Relaxed structures from a DFT study of Hf on Si's site at the coherent twin boundary on (111) in Si (Fd-3m)

They can include metastable forms, forms that only their symmetry keeps from distorting, and reference structures, such as a clean host or a free molecule. Many lattices were held, and may come from another functional. Learned potentials proposed many of the starting structures, and made any amorphous part.

A periodic cell with the fault and a point defect at one site (1 Hf and 287 Si atoms), relaxed in r2SCAN:
288
Lattice="11.54 -6.6626 0 0 13.3252 0 0 0 37.7229" pbc="T T T"
Si 5.769 -3.33 2.332
Si 9.614 -3.331 2.332
Si 3.845 -0.035 2.289
Si 7.696 -0.001 2.334
Si 11.538 0.001 2.332
Si 9.615 3.332 2.332
Si 1.89 3.351 2.289
Si 5.799 3.35 2.288
Si 3.845 6.668 2.334
Si 7.691 6.664 2.332
Si 11.535 6.661 2.334
Si 1.921 9.995 2.332
Si 3.845 2.222 2.889
Si 7.691 -4.441 3.119
Si 11.535 -4.444 3.119
Si 5.773 -1.11 3.119
Si 9.619 -1.112 3.123
Si 7.695 2.219 3.119
Si 11.538 2.222 3.119
Si 1.923 5.558 3.119
Si 5.767 5.557 3.119
Si 9.612 5.551 3.123
Si 3.845 8.888 3.123
Si 1.918 12.215 3.119
Si 7.691 -4.441 5.477
Si 11.487 -4.438 5.479
Si 5.792 -1.156 5.479
Si 9.616 -1.111 5.48
Hf 3.845 2.224 5.474
Si 7.743 2.224 5.479
Si 11.538 2.222 5.477
Si 1.893 5.597 5.479
Si 5.797 5.596 5.479
Si 9.614 5.552 5.48
Si 3.845 8.886 5.481
Si 1.898 12.17 5.479
Si 7.711 -2.243 6.268
Si 11.536 -2.219 6.273
Si 1.74 1.007 6.346
Si 5.95 1.007 6.346
Si 9.644 1.105 6.268
Si 7.694 4.444 6.273
Si 11.519 4.42 6.268
Si 3.845 4.654 6.347
Si 1.911 7.803 6.268
Si 5.778 7.802 6.268
Si 9.586 7.768 6.268
Si 3.845 11.103 6.273
Si 7.692 -2.221 8.627
Si 11.534 -2.219 8.628
Si 9.615 1.109 8.626
Si 7.694 4.443 8.628
Si 11.536 4.442 8.626
Si 1.922 7.774 8.627
Si 5.767 7.774 8.626
Si 9.614 7.772 8.626
Si 3.844 11.1 8.628
Si 1.895 1.096 8.673
Si 5.794 1.095 8.673
Si 3.844 4.472 8.673
Si 5.77 -3.332 9.417
Si 9.613 -3.334 9.417
Si 3.844 -0.005 9.417
Si 1.917 3.334 9.417
Si 5.772 3.334 9.417
Si 9.616 3.329 9.417
Si -0.001 6.665 9.417
Si 7.69 6.665 9.417
Si 1.919 9.993 9.417
Si 7.711 -0.011 9.453
Si 3.845 6.685 9.453
Si 11.519 6.651 9.453
Si 5.769 -3.33 11.793
Si 9.616 -3.335 11.793
Si 3.845 -0.003 11.792
Si 7.704 -0.008 11.817
Si 1.92 3.331 11.791
Si 5.769 3.331 11.792
Si 9.613 3.328 11.793
Si 0.001 6.662 11.793
Si 3.845 6.677 11.817
Si 7.688 6.662 11.793
Si 11.525 6.654 11.817
Si 1.92 9.995 11.793
Si 7.694 -2.229 12.59
Si 11.537 -2.222 12.58
Si 1.918 1.108 12.579
Si 5.77 1.108 12.579
Si 9.622 1.11 12.59
Si 3.844 4.444 12.579
Si 7.691 4.441 12.58
Si 11.535 4.433 12.59
Si 1.916 7.778 12.59
Si 5.773 7.778 12.59
Si 9.606 7.773 12.59
Si 3.844 11.103 12.58
Si 7.692 -2.226 14.94
Si 11.538 -2.222 14.933
Si 1.922 1.109 14.932
Si 5.768 1.109 14.932
Si 9.618 1.111 14.94
Si 3.845 4.44 14.932
Si 7.692 4.441 14.933
Si 11.538 4.437 14.94
Si 1.918 7.774 14.94
Si 5.771 7.774 14.94
Si 9.611 7.773 14.94
Si 3.845 11.103 14.933
Si 11.538 -4.443 15.716
Si 5.768 -1.112 15.716
Si 9.615 -1.112 15.718
Si 3.845 2.22 15.716
Si 7.691 2.22 15.716
Si 11.538 2.22 15.728
Si 1.922 5.551 15.716
Si 5.768 5.551 15.716
Si 9.614 5.551 15.718
Si 3.845 8.883 15.718
Si 7.691 8.882 15.728
Si 1.922 12.214 15.716
Si 1.922 -1.111 18.07
Si 5.768 -1.111 18.07
Si 9.616 -1.112 18.072
Si -0.001 2.22 18.07
Si 3.845 2.22 18.07
Si 7.692 2.22 18.07
Si 11.539 2.22 18.079
Si 1.922 5.551 18.07
Si 5.769 5.551 18.07
Si 9.615 5.551 18.072
Si 3.845 8.883 18.071
Si 7.692 8.883 18.079
Si 5.768 -3.331 18.856
Si 9.616 -3.332 18.856
Si 3.845 -0.001 18.853
Si 7.692 -0.001 18.853
Si 1.922 3.33 18.853
Si 5.768 3.33 18.853
Si 9.614 3.331 18.856
Si -0.001 6.66 18.856
Si 3.845 6.662 18.853
Si 7.691 6.661 18.856
Si 11.539 6.662 18.853
Si 1.923 9.994 18.856
Si 5.768 -3.331 21.208
Si 9.616 -3.331 21.208
Si -0.001 0 21.207
Si 3.846 0 21.207
Si 7.692 0 21.207
Si 1.922 3.331 21.207
Si 5.769 3.331 21.207
Si 9.615 3.331 21.208
Si -0.001 6.662 21.208
Si 3.846 6.662 21.207
Si 7.692 6.662 21.208
Si 1.923 9.994 21.208
Si 9.615 -5.553 21.99
Si 3.845 -2.221 21.991
Si 7.692 -2.221 21.99
Si 1.922 1.11 21.99
Si 5.769 1.11 21.99
Si 9.615 1.11 21.99
Si -0.001 4.441 21.991
Si 3.845 4.441 21.99
Si 7.691 4.441 21.991
Si 11.539 4.442 21.99
Si 1.922 7.773 21.99
Si 5.768 7.773 21.99
Si 9.616 -5.552 24.343
Si 3.846 -2.22 24.343
Si 7.692 -2.22 24.343
Si 1.923 1.111 24.343
Si 5.769 1.111 24.343
Si 9.616 1.111 24.343
Si -0.001 4.442 24.343
Si 3.846 4.442 24.343
Si 7.692 4.442 24.343
Si 1.923 7.773 24.343
Si 5.769 7.773 24.343
Si -0.001 11.105 24.343
Si 7.692 -4.441 25.125
Si 1.923 -1.11 25.125
Si 5.769 -1.11 25.125
Si 9.616 -1.11 25.125
Si -0.001 2.221 25.125
Si 3.846 2.221 25.125
Si 7.692 2.222 25.125
Si 1.922 5.552 25.125
Si 5.769 5.552 25.125
Si 9.615 5.552 25.125
Si -0.001 8.884 25.125
Si 3.846 8.884 25.125
Si 7.693 -4.441 27.476
Si 1.923 -1.109 27.476
Si 5.769 -1.109 27.476
Si 9.616 -1.109 27.477
Si 0 2.223 27.476
Si 3.846 2.222 27.477
Si 7.692 2.223 27.476
Si 1.922 5.553 27.476
Si 5.77 5.553 27.476
Si 9.616 5.553 27.477
Si -0.001 8.885 27.476
Si 3.846 8.885 27.477
Si 5.769 -3.33 28.263
Si 9.616 -3.33 28.263
Si 0 0.002 28.26
Si 3.846 0.001 28.264
Si 7.692 0.002 28.26
Si 1.923 3.332 28.264
Si 5.769 3.332 28.263
Si 9.616 3.332 28.263
Si -0.001 6.664 28.263
Si 3.846 6.663 28.26
Si 7.692 6.664 28.263
Si 1.922 9.995 28.263
Si 5.769 -3.33 30.635
Si 9.615 -3.33 30.635
Si 0.001 0.003 30.63
Si 3.846 0.002 30.636
Si 7.69 0.003 30.63
Si 11.539 0.002 30.635
Si 1.923 3.333 30.636
Si 5.769 3.333 30.636
Si 9.616 3.333 30.635
Si 3.846 6.662 30.63
Si 7.693 6.665 30.635
Si 1.922 9.995 30.635
Si 7.692 -4.44 31.423
Si 1.922 -1.109 31.421
Si 5.77 -1.109 31.421
Si 9.612 -1.107 31.416
Si -0.001 2.222 31.421
Si 3.846 2.223 31.424
Si 7.693 2.222 31.421
Si 1.923 5.554 31.421
Si 5.769 5.554 31.421
Si 9.62 5.556 31.416
Si -0.001 8.885 31.423
Si 3.846 8.881 31.416
Si 7.692 -4.44 33.775
Si 11.538 -4.44 33.773
Si 1.922 -1.109 33.772
Si 5.769 -1.11 33.772
Si 9.609 -1.105 33.766
Si 3.845 2.223 33.777
Si 7.693 2.223 33.772
Si 11.539 2.222 33.775
Si 1.922 5.554 33.773
Si 5.769 5.554 33.773
Si 9.622 5.558 33.766
Si 3.845 8.877 33.766
Si 11.53 -2.214 34.541
Si 7.701 4.448 34.541
Si 3.846 11.096 34.541
Si 9.616 -5.55 34.558
Si 7.691 -2.219 34.558
Si 1.921 1.112 34.558
Si 5.77 1.112 34.558
Si 9.615 1.113 34.558
Si 3.846 4.445 34.558
Si 1.922 7.774 34.558
Si 5.769 7.774 34.558
Si 0 11.106 34.558
Si 9.616 -5.549 36.914
Si 7.69 -2.22 36.914
Si 11.522 -2.21 36.889
Si 1.92 1.111 36.913
Si 5.77 1.111 36.913
Si 9.614 1.113 36.914
Si 3.845 4.445 36.913
Si 7.708 4.452 36.889
Si 1.921 7.773 36.914
Si 5.77 7.773 36.914
Si 0 11.106 36.914
Si 3.845 11.087 36.889
Si 11.538 -6.662 37.7
Si 9.614 -3.328 37.697
Si 3.845 -0.025 37.667
Si 7.693 0.001 37.7
Si 11.536 0.002 37.697
Si 1.899 3.346 37.667
Si 5.792 3.346 37.667
Si 9.617 3.335 37.697
Si 3.845 6.665 37.7
Si 7.694 6.664 37.697
Si 1.923 9.993 37.697
Si 5.768 9.993 37.697

A periodic cell with the fault and a point defect at one site (1 Hf and 287 Si atoms), relaxed in r2SCAN:
288
Lattice="11.54 -6.6626 0 0 13.3252 0 0 0 37.7229" pbc="T T T"
Si 9.587 -3.327 2.337
Si 3.845 -0.211 2.256
Si 7.694 -0.003 2.334
Si 11.52 0.022 2.337
Si 9.644 3.335 2.337
Si 1.741 3.435 2.256
Si 5.951 3.435 2.256
Si 3.845 6.664 2.334
Si 7.711 6.683 2.337
Si 11.537 6.66 2.334
Si 1.912 9.965 2.337
Si 5.779 9.965 2.337
Si 11.489 -4.446 3.127
Si 5.796 -1.155 3.127
Si 9.615 -1.111 3.125
Hf 3.846 2.22 3.13
Si 7.743 2.217 3.127
Si 11.539 2.22 3.128
Si 1.899 5.596 3.127
Si 5.792 5.596 3.127
Si 9.616 5.552 3.125
Si 3.846 8.881 3.125
Si 7.692 8.882 3.128
Si 1.895 12.171 3.127
Si 7.693 -4.442 5.485
Si 11.537 -4.438 5.486
Si 5.768 -1.115 5.486
Si 9.613 -1.109 5.482
Si 7.695 2.224 5.486
Si 1.918 5.553 5.486
Si 5.774 5.552 5.486
Si 9.619 5.554 5.482
Si 0 8.883 5.485
Si 3.846 8.879 5.482
Si 1.925 12.21 5.486
Si 3.847 2.221 5.715
Si 9.616 -5.552 6.272
Si 7.693 -2.221 6.272
Si 11.536 -2.219 6.271
Si 1.893 1.093 6.314
Si 5.8 1.092 6.315
Si 9.617 1.111 6.272
Si 7.697 4.444 6.271
Si 3.846 4.477 6.315
Si 1.923 7.773 6.272
Si 5.77 7.773 6.272
Si 0 11.104 6.272
Si 3.847 11.1 6.271
Si 3.846 -2.222 8.626
Si 7.696 -2.221 8.627
Si 11.539 -2.22 8.626
Si 9.618 1.109 8.628
Si 7.694 4.442 8.626
Si 11.537 4.442 8.627
Si 1.924 7.776 8.628
Si 5.769 7.776 8.628
Si 9.615 7.771 8.627
Si 1.9 1.098 8.658
Si 5.793 1.098 8.658
Si 3.846 4.469 8.658
Si 5.772 -3.329 9.414
Si 9.617 -3.333 9.414
Si 3.847 -0.001 9.415
Si 7.71 -0.009 9.438
Si 1.922 3.333 9.415
Si 5.771 3.333 9.415
Si 9.616 3.329 9.414
Si 0.002 6.664 9.414
Si 3.846 6.682 9.438
Si 7.691 6.664 9.414
Si 11.523 6.654 9.438
Si 1.921 9.996 9.414
Si 5.771 -3.329 11.788
Si 9.617 -3.332 11.789
Si 3.847 0 11.789
Si 7.701 -0.004 11.805
Si 1.922 3.333 11.789
Si 5.771 3.333 11.789
Si 9.616 3.331 11.788
Si 0.001 6.663 11.788
Si 3.846 6.672 11.805
Si 7.692 6.664 11.789
Si 11.532 6.659 11.805
Si 1.922 9.996 11.789
Si 3.846 -2.22 12.576
Si 7.695 -2.225 12.582
Si 1.922 1.111 12.576
Si 5.771 1.111 12.576
Si 9.621 1.112 12.582
Si -0.001 4.443 12.576
Si 3.846 4.444 12.576
Si 7.693 4.443 12.576
Si 11.538 4.438 12.582
Si 1.92 7.777 12.582
Si 5.773 7.778 12.582
Si 9.612 7.775 12.582
Si 9.614 -5.55 14.932
Si 3.847 -2.22 14.928
Si 7.694 -2.222 14.932
Si 1.923 1.111 14.928
Si 5.77 1.112 14.928
Si 9.619 1.112 14.933
Si 0 4.443 14.928
Si 3.847 4.443 14.928
Si 7.693 4.443 14.928
Si 1.921 7.776 14.932
Si 5.772 7.776 14.933
Si -0.001 11.103 14.932
Si 7.693 -4.441 15.718
Si 1.923 -1.11 15.711
Si 5.77 -1.11 15.711
Si 9.617 -1.11 15.712
Si 0 2.222 15.711
Si 3.846 2.222 15.711
Si 7.693 2.222 15.711
Si 1.923 5.553 15.711
Si 5.77 5.553 15.711
Si 9.616 5.553 15.712
Si 0 8.884 15.719
Si 3.846 8.885 15.712
Si 7.693 -4.441 18.07
Si 1.923 -1.11 18.065
Si 5.769 -1.11 18.065
Si 9.616 -1.11 18.066
Si -0.001 2.221 18.065
Si 3.846 2.221 18.065
Si 7.692 2.221 18.065
Si 1.923 5.553 18.065
Si 5.769 5.552 18.065
Si 9.616 5.552 18.066
Si -0.001 8.884 18.07
Si 3.846 8.884 18.066
Si 5.769 -3.331 18.85
Si 9.616 -3.331 18.849
Si -0.001 0 18.848
Si 3.846 0 18.848
Si 7.692 0 18.848
Si 1.923 3.331 18.848
Si 5.769 3.331 18.848
Si 9.615 3.332 18.849
Si -0.001 6.662 18.85
Si 3.846 6.663 18.848
Si 7.692 6.662 18.849
Si 1.923 9.995 18.849
Si 11.539 -6.663 21.202
Si 5.768 -3.332 21.203
Si 9.615 -3.332 21.203
Si 3.845 0 21.202
Si 7.692 0 21.202
Si 11.539 -0.001 21.203
Si 1.922 3.331 21.202
Si 5.768 3.331 21.202
Si 9.615 3.331 21.203
Si 3.845 6.662 21.202
Si 7.692 6.662 21.203
Si 1.922 9.994 21.203
Si 7.692 -2.221 21.985
Si 11.539 -2.222 21.985
Si 1.922 1.11 21.985
Si 5.768 1.11 21.985
Si 9.615 1.11 21.985
Si 3.845 4.441 21.985
Si 7.691 4.441 21.985
Si 11.538 4.441 21.985
Si 1.922 7.772 21.985
Si 5.768 7.772 21.985
Si 9.615 7.772 21.985
Si 3.845 11.104 21.985
Si 7.691 -2.222 24.339
Si 11.538 -2.222 24.338
Si 1.921 1.109 24.338
Si 5.768 1.109 24.338
Si 9.614 1.109 24.339
Si 3.844 4.44 24.338
Si 7.691 4.44 24.338
Si 11.538 4.44 24.338
Si 1.921 7.771 24.339
Si 5.768 7.771 24.339
Si 9.615 7.772 24.338
Si 3.844 11.103 24.338
Si 11.538 -4.443 25.12
Si 5.767 -1.112 25.12
Si 9.614 -1.112 25.121
Si 3.844 2.219 25.121
Si 7.691 2.22 25.12
Si 11.538 2.219 25.12
Si 1.92 5.55 25.12
Si 5.768 5.55 25.12
Si 9.614 5.55 25.121
Si 3.844 8.882 25.121
Si 7.691 8.882 25.12
Si 1.922 12.213 25.12
Si 11.538 -4.443 27.472
Si 5.766 -1.113 27.472
Si 9.614 -1.113 27.472
Si 3.844 2.219 27.473
Si 7.69 2.22 27.472
Si 11.538 2.219 27.472
Si 1.92 5.549 27.472
Si 5.768 5.549 27.472
Si 9.614 5.55 27.472
Si 3.844 8.881 27.472
Si 7.691 8.881 27.472
Si 1.922 12.212 27.472
Si 9.614 -3.334 28.259
Si 3.844 -0.002 28.26
Si 7.689 -0.002 28.254
Si 11.537 -0.002 28.259
Si 1.921 3.329 28.26
Si 5.767 3.329 28.26
Si 9.614 3.329 28.259
Si 3.844 6.659 28.254
Si 7.691 6.661 28.259
Si 11.539 6.661 28.254
Si 1.92 9.991 28.259
Si 5.767 9.991 28.259
Si 9.613 -3.334 30.631
Si 0.001 -0.001 30.624
Si 3.844 -0.003 30.634
Si 7.687 -0.001 30.624
Si 11.536 -0.002 30.631
Si 1.921 3.328 30.634
Si 5.767 3.329 30.633
Si 9.615 3.329 30.631
Si 3.844 6.656 30.624
Si 7.691 6.66 30.631
Si 1.92 9.99 30.631
Si 5.767 9.99 30.631
Si 11.537 -4.445 31.417
Si 5.768 -1.113 31.417
Si 9.608 -1.11 31.41
Si 3.844 2.218 31.423
Si 7.691 2.218 31.417
Si 11.537 2.218 31.42
Si 1.921 5.55 31.417
Si 5.767 5.55 31.417
Si 9.62 5.553 31.41
Si 3.844 8.874 31.41
Si 7.691 8.881 31.42
Si 1.92 12.212 31.417
Si 11.536 -4.444 33.769
Si 5.767 -1.115 33.769
Si 9.603 -1.107 33.759
Si 3.844 2.218 33.777
Si 7.692 2.219 33.769
Si 11.537 2.218 33.773
Si 1.919 5.55 33.769
Si 5.769 5.55 33.769
Si 9.625 5.556 33.759
Si 3.844 8.868 33.759
Si 7.69 8.881 33.773
Si 1.921 12.21 33.769
Si 11.523 -2.215 34.531
Si 7.705 4.447 34.531
Si 3.844 11.085 34.531
Si 7.689 -2.223 34.557
Si 1.919 1.107 34.556
Si 5.77 1.107 34.556
Si 9.613 1.109 34.557
Si 3.844 4.441 34.556
Si 1.92 7.769 34.557
Si 5.768 7.769 34.557
Si 9.615 7.772 34.557
Si -0.001 11.102 34.557
Si 7.691 -2.224 36.913
Si 11.518 -2.212 36.877
Si 1.916 1.105 36.912
Si 5.773 1.105 36.912
Si 9.615 1.109 36.913
Si 3.844 4.445 36.911
Si 11.538 4.438 36.913
Si 7.71 4.45 36.877
Si 1.92 7.771 36.913
Si 5.769 7.771 36.913
Si 9.614 7.772 36.913
Si 3.845 11.079 36.876
Si 9.614 -3.333 37.7
Si 3.845 -0.033 37.65
Si 7.695 -0.004 37.701
Si 11.537 -0.002 37.7
Si 1.895 3.344 37.65
Si 5.794 3.344 37.65
Si 9.615 3.33 37.7
Si 3.845 6.664 37.701
Si 7.692 6.66 37.7
Si 11.535 6.659 37.701
Si 1.922 9.991 37.7
Si 5.768 9.991 37.7

A periodic cell with the fault and a point defect at one site (1 Hf and 287 Si atoms), relaxed in r2SCAN:
288
Lattice="11.54 -6.6626 0 0 13.3252 0 0 0 37.7229" pbc="T T T"
Si 5.769 -3.329 2.342
Si 9.614 -3.331 2.345
Si 3.852 0.003 2.346
Si 7.696 0.001 2.345
Si 1.929 3.332 2.345
Si 5.775 3.333 2.341
Si 9.62 3.327 2.345
Si 0.002 6.658 2.341
Si 3.848 6.662 2.346
Si 7.693 6.666 2.345
Si 1.924 9.989 2.345
Si 0.002 0 2.578
Si 7.691 -4.439 3.13
Si 5.773 -1.11 3.133
Si 9.618 -1.111 3.132
Si 3.852 2.223 3.13
Si 7.696 2.221 3.132
Si 1.926 5.552 3.133
Si 5.772 5.553 3.132
Si 0.002 8.879 3.13
Si 3.849 8.883 3.133
Si 1.957 -1.129 3.176
Si 0.002 2.257 3.176
Si 9.588 5.534 3.176
Si 7.694 -4.441 5.487
Si 1.947 -1.123 5.52
Si 5.773 -1.111 5.49
Si 9.618 -1.107 5.49
Si 0.001 2.248 5.521
Si 3.848 2.223 5.487
Si 7.691 2.222 5.49
Si 9.595 5.54 5.521
Si 1.923 5.556 5.49
Si 5.769 5.552 5.49
Si 0.001 8.883 5.486
Si 3.85 8.884 5.49
Si 9.616 -5.55 6.273
Si 3.864 -2.229 6.296
Si 7.696 -2.22 6.272
Si 1.926 1.112 6.273
Si 5.77 1.11 6.272
Si 9.616 1.113 6.272
Si 3.845 4.443 6.272
Si 7.678 4.434 6.296
Si 0.001 4.462 6.296
Si 1.925 7.776 6.272
Si 5.772 7.773 6.272
Si 0.001 11.103 6.273
Si 9.615 -5.55 8.626
Si 3.855 -2.224 8.642
Si 7.694 -2.219 8.626
Si 1.924 1.113 8.626
Si 5.769 1.111 8.626
Si 9.616 1.113 8.626
Si 3.845 4.443 8.626
Si 7.684 4.438 8.642
Si 0 4.454 8.642
Si 1.923 7.776 8.626
Si 5.77 7.774 8.626
Si 0 11.105 8.626
Si 5.777 -3.333 9.422
Si 9.617 -3.328 9.415
Si 0 0.002 9.411
Si 3.847 0.001 9.415
Si 7.693 0.002 9.413
Si 1.923 3.334 9.415
Si 5.763 3.329 9.422
Si 9.616 3.333 9.415
Si 0 6.672 9.422
Si 3.847 6.664 9.413
Si 7.692 6.664 9.415
Si 1.924 9.995 9.415
Si 5.773 -3.331 11.792
Si 9.616 -3.329 11.788
Si 0 0.002 11.784
Si 3.846 0.002 11.788
Si 7.693 0.002 11.786
Si 1.923 3.333 11.788
Si 5.766 3.331 11.792
Si 9.616 3.333 11.788
Si -0.001 6.668 11.792
Si 3.846 6.665 11.786
Si 7.693 6.665 11.788
Si 1.923 9.995 11.788
Si 9.616 -5.551 12.573
Si 3.847 -2.22 12.573
Si 7.694 -2.218 12.576
Si 1.922 1.112 12.573
Si 5.769 1.111 12.576
Si 9.615 1.113 12.576
Si -0.001 4.445 12.573
Si 3.845 4.444 12.576
Si 7.692 4.443 12.573
Si 1.924 7.776 12.576
Si 5.769 7.773 12.576
Si -0.001 11.107 12.573
Si 9.617 -5.551 14.925
Si 3.847 -2.22 14.925
Si 7.694 -2.219 14.927
Si 1.923 1.112 14.925
Si 5.77 1.111 14.927
Si 9.616 1.112 14.927
Si 0 4.443 14.925
Si 3.846 4.444 14.927
Si 7.693 4.443 14.925
Si 1.924 7.775 14.927
Si 5.77 7.774 14.927
Si 0 11.106 14.925
Si 7.693 -4.441 15.708
Si 1.923 -1.109 15.707
Si 5.77 -1.11 15.709
Si 9.617 -1.109 15.709
Si 0 2.222 15.708
Si 3.846 2.222 15.708
Si 7.693 2.222 15.709
Si 1.923 5.554 15.709
Si 5.77 5.553 15.709
Si 9.616 5.553 15.708
Si 0 8.885 15.708
Si 3.847 8.885 15.709
Si 7.694 -4.442 18.061
Si 1.924 -1.11 18.061
Si 5.77 -1.11 18.062
Si 9.617 -1.11 18.062
Si 0.001 2.221 18.061
Si 3.847 2.221 18.061
Si 7.694 2.221 18.062
Si 1.924 5.552 18.062
Si 5.771 5.552 18.062
Si 9.617 5.552 18.061
Si 0 8.884 18.061
Si 3.847 8.884 18.062
Si 5.77 -3.331 18.845
Si 9.617 -3.332 18.845
Si 0 0 18.844
Si 3.847 0 18.844
Si 7.694 0 18.845
Si 1.924 3.331 18.845
Si 5.77 3.331 18.845
Si 9.617 3.332 18.845
Si 0 6.663 18.845
Si 3.847 6.663 18.845
Si 7.694 6.663 18.845
Si 1.924 9.994 18.844
Si 5.771 -3.332 21.198
Si 9.618 -3.333 21.198
Si 0.001 -0.001 21.198
Si 3.848 -0.001 21.198
Si 7.695 -0.001 21.198
Si 1.925 3.33 21.198
Si 5.772 3.33 21.198
Si 9.618 3.33 21.198
Si 0.001 6.661 21.198
Si 3.848 6.661 21.198
Si 7.695 6.661 21.198
Si 1.925 9.993 21.198
Si 9.618 -5.554 21.982
Si 3.848 -2.222 21.981
Si 7.694 -2.222 21.98
Si 1.925 1.109 21.982
Si 5.771 1.109 21.98
Si 9.618 1.109 21.981
Si 0.001 4.44 21.982
Si 3.848 4.44 21.981
Si 7.695 4.441 21.982
Si 1.924 7.772 21.98
Si 5.771 7.772 21.98
Si 0.001 11.103 21.982
Si 9.619 -5.554 24.335
Si 3.848 -2.223 24.335
Si 7.695 -2.224 24.333
Si 1.926 1.108 24.335
Si 5.772 1.109 24.333
Si 9.62 1.108 24.334
Si 0.002 4.439 24.336
Si 3.85 4.439 24.334
Si 7.696 4.44 24.335
Si 1.925 7.771 24.333
Si 5.773 7.772 24.333
Si 0.002 11.102 24.335
Si 7.695 -4.444 25.118
Si 1.925 -1.112 25.119
Si 5.772 -1.112 25.115
Si 9.618 -1.113 25.115
Si 0.002 2.218 25.119
Si 3.849 2.219 25.118
Si 7.696 2.218 25.116
Si 1.927 5.549 25.116
Si 5.772 5.551 25.115
Si 9.62 5.55 25.119
Si 0.002 8.881 25.118
Si 3.848 8.88 25.115
Si 7.696 -4.444 27.47
Si 1.926 -1.113 27.471
Si 5.773 -1.111 27.466
Si 9.618 -1.114 27.466
Si 0.004 2.217 27.471
Si 3.851 2.219 27.47
Si 7.699 2.217 27.466
Si 1.929 5.548 27.466
Si 9.621 5.55 27.471
Si 5.773 5.552 27.466
Si 0.003 8.879 27.47
Si 3.848 8.88 27.466
Si 5.769 -3.332 28.248
Si 5.778 3.331 28.248
Si 0.003 6.654 28.248
Si 9.62 -3.334 28.256
Si 0.003 -0.003 28.261
Si 3.85 -0.003 28.256
Si 7.696 -0.003 28.257
Si 1.927 3.329 28.256
Si 9.619 3.328 28.256
Si 3.85 6.66 28.257
Si 7.696 6.66 28.255
Si 1.927 9.991 28.256
Si 5.763 -3.328 30.618
Si 9.618 -3.334 30.628
Si 0.004 -0.003 30.636
Si 3.852 -0.001 30.628
Si 7.697 -0.003 30.632
Si 1.929 3.33 30.628
Si 5.784 3.335 30.617
Si 9.62 3.326 30.628
Si 0.003 6.647 30.617
Si 3.85 6.66 30.631
Si 7.695 6.661 30.628
Si 1.926 9.989 30.629
Si 7.683 -4.436 31.395
Si 1.93 -1.114 31.419
Si 5.773 -1.112 31.419
Si 9.62 -1.115 31.419
Si 0.004 2.22 31.419
Si 3.865 2.227 31.395
Si 7.698 2.218 31.419
Si 1.928 5.548 31.419
Si 9.618 5.548 31.419
Si 5.775 5.551 31.419
Si 0.004 8.864 31.395
Si 3.849 8.881 31.419
Si 7.677 -4.433 33.738
Si 3.869 2.23 33.739
Si 0.003 8.859 33.738
Si 1.932 -1.116 33.772
Si 5.775 -1.111 33.774
Si 9.619 -1.112 33.774
Si 0.003 2.224 33.772
Si 7.697 2.217 33.774
Si 9.615 5.546 33.772
Si 1.928 5.55 33.774
Si 5.772 5.551 33.774
Si 3.849 8.88 33.774
Si 9.594 -5.54 34.51
Si 1.952 1.123 34.51
Si 0.004 11.072 34.511
Si 3.853 -2.225 34.56
Si 7.696 -2.223 34.56
Si 5.774 1.109 34.56
Si 9.62 1.108 34.56
Si 0.003 4.443 34.56
Si 3.851 4.44 34.56
Si 7.693 4.438 34.56
Si 1.926 7.77 34.56
Si 5.773 7.771 34.56
Si 9.438 -5.449 36.839
Si 2.106 1.213 36.839
Si 0.003 10.895 36.839
Si 3.851 -2.224 36.916
Si 7.677 -2.199 36.92
Si 5.802 1.114 36.92
Si 9.61 1.082 36.92
Si 0.002 4.442 36.916
Si 7.694 4.439 36.916
Si 3.869 4.462 36.92
Si 1.937 7.744 36.92
Si 5.744 7.777 36.92
Si 5.772 -3.332 37.707
Si 9.596 -3.288 37.709
Hf 0.002 -0.001 37.716
Si 3.9 -0.004 37.709
Si 7.696 -0.001 37.711
Si 5.774 3.33 37.707
Si 9.593 3.288 37.708
Si 1.949 3.375 37.709
Si 0.003 6.66 37.707
Si 3.849 6.661 37.711
Si 7.646 6.659 37.709
Si 1.954 9.95 37.709
